Relaxed surfaces of Na2SSe (P-3m1)

Miller indices refer to the conventional cell with roughly a = 4.5 Å, c = 10.3 Å. A slab's termination, or an adsorbate's site, needn't be the most stable one. Unless it was free, the lattice is the bulk crystal's, which may come from another functional.

A (10-10) slab (12 Na, 6 S and 6 Se atoms), relaxed in r2SCAN+rVV10:
24
Lattice="4.5309 0 0 0 10.3885 0 0 0 27.8997" pbc="T T F"
Na 2.265 2.842 7.664
Se 0 1.498 8.698
S 0 3.82 8.866
Na 2.265 0.02 10.068
Na 2.265 5.235 10.251
Se 0 8.914 11.189
S 0 6.627 11.307
Na 0 2.723 11.407
Na 2.265 7.708 12.581
Se 2.265 1.461 12.675
S 2.265 3.765 12.727
Na 0 0 13.95
Na 0 5.194 13.95
S 2.265 6.624 15.173
Se 2.265 8.927 15.225
Na 2.265 2.68 15.319
Na 0 7.665 16.493
S 0 3.761 16.593
Se 0 1.474 16.711
Na 2.265 5.153 17.648
Na 2.265 10.368 17.831
S 0 6.568 19.034
Se 0 8.89 19.201
Na 2.265 7.546 20.236

A (0001) slab (16 Na, 8 S and 8 Se atoms), relaxed in r2SCAN+rVV10:
32
Lattice="4.5309 0 0 0 7.8478 0 0 0 35.5969" pbc="T T F"
Na 0 0.029 8.001
S 2.265 6.558 8.721
S 0 2.543 8.922
Na 0 5.104 9.734
Na 2.265 1.429 9.956
Se 2.265 6.574 11.022
Se 0 2.601 11.227
Na 2.265 3.955 12.604
Na 0 7.832 12.604
Se 2.265 1.317 14.076
Se 0 5.228 14.058
Na 0 2.612 15.345
Na 2.265 6.545 15.341
S 2.265 1.3 16.385
S 0 5.238 16.365
Na 0 0.005 17.797
Na 2.265 3.919 17.8
S 0 2.624 19.212
S 2.265 6.534 19.232
Na 2.265 1.312 20.251
Na 0 5.226 20.256
Se 0 2.607 21.521
Se 2.265 6.543 21.539
Na 2.265 3.939 22.993
Na 0 7.817 22.993
Se 2.265 1.323 24.37
Se 0 5.198 24.575
Na 0 2.495 25.641
Na 2.265 6.668 25.863
S 2.265 1.381 26.675
S 0 5.214 26.876
Na 2.265 3.895 27.596

A (10-11) slab (24 Na, 12 S and 12 Se atoms), relaxed in r2SCAN+rVV10:
48
Lattice="9.0619 0 0 2.2655 11.1048 0 0 0 25.8323" pbc="T T F"
Na 2.356 2 7.912
Na 6.703 2.019 7.948
Na 9.073 5.18 7.901
Se 9.071 0.441 8.369
Se 4.517 0.292 8.55
S 9.072 2.613 9.196
S 6.845 5.644 9.232
S 2.206 5.681 9.283
Na 4.5 9.623 9.323
Na 9.096 9.684 9.253
S 4.516 2.449 9.429
Se 6.837 7.881 9.734
Se 2.222 7.879 9.915
Na 4.548 6.185 10.589
Na 9.03 6.308 10.864
Na 6.785 3.518 11.15
Na 2.275 3.512 11.158
Na 9.093 0.718 11.338
Na 4.512 0.632 11.477
Se 9.116 10.18 12.147
Se 4.488 10.151 12.284
S 4.555 4.332 12.813
Na 6.804 8.346 12.844
S 6.832 1.242 12.944
S 9.027 4.317 12.888
S 2.241 1.227 13.019
Na 2.258 8.318 12.988
Se 4.574 6.513 13.548
Se 9.008 6.483 13.685
Na 2.285 4.927 14.356
Na 6.765 4.841 14.495
Na 4.522 2.047 14.674
Na 9.073 2.041 14.682
Na 9.094 10.356 14.969
Na 4.514 10.478 15.243
Se 6.84 8.785 15.918
Se 2.224 8.783 16.098
S 2.28 3.11 16.403
Na 4.562 7.041 16.509
S 6.856 10.983 16.55
S 6.786 2.946 16.636
Na 9.028 6.98 16.579
S 11.278 11.02 16.601
Se 2.279 5.267 17.283
Se 6.787 5.117 17.463
Na 6.785 0.378 17.932
Na 9.155 3.54 17.884
Na 4.44 3.559 17.921

A (01-11) slab (24 Na, 12 S and 12 Se atoms), relaxed in r2SCAN+rVV10:
48
Lattice="9.0619 0 0 -2.2655 11.1048 0 0 0 25.8323" pbc="T T F"
Na 6.804 10.811 7.715
Na 6.751 3.348 7.767
Na 2.302 3.362 7.769
S -0.004 4.606 8.546
S 4.527 4.661 8.649
Se -0.005 2.335 9.078
Se 4.526 2.37 9.12
Se 0.054 10.171 9.092
Se 4.481 10.194 9.079
Na 2.279 6.44 9.455
Na 6.785 6.385 9.462
S -0.033 8.059 9.97
S 4.566 8.082 9.957
Na 6.796 9.537 10.827
Na 2.271 9.557 10.758
Na 6.775 1.348 10.982
Na 2.284 1.35 10.989
Na 0.007 4.393 11.329
Na 4.524 4.372 11.378
S 6.805 5.803 12.248
S 2.257 5.825 12.274
Se 4.545 0.536 12.863
Se -0.015 0.554 12.872
Na -0.001 7.63 12.926
Na 4.532 7.635 12.907
Se 2.251 3.624 12.969
Se 6.812 3.606 12.96
S 2.274 9.439 13.558
S 6.788 9.461 13.584
Na 0.007 10.893 14.454
Na 4.524 10.872 14.504
Na 4.512 2.809 14.844
Na 0.021 2.811 14.85
Na 6.797 5.728 15.005
Na 2.26 5.708 15.075
S -0.035 7.182 15.876
S 4.564 7.206 15.863
Na 2.252 8.825 16.378
Na 6.808 8.879 16.37
Se 2.271 1.789 16.712
Se 4.477 5.093 16.74
Se 6.801 1.825 16.754
Se 0.05 5.07 16.753
S 0.004 10.603 17.183
S 4.535 10.659 17.286
Na 0.045 0.812 18.066
Na 4.495 0.797 18.064
Na 6.789 4.454 18.118
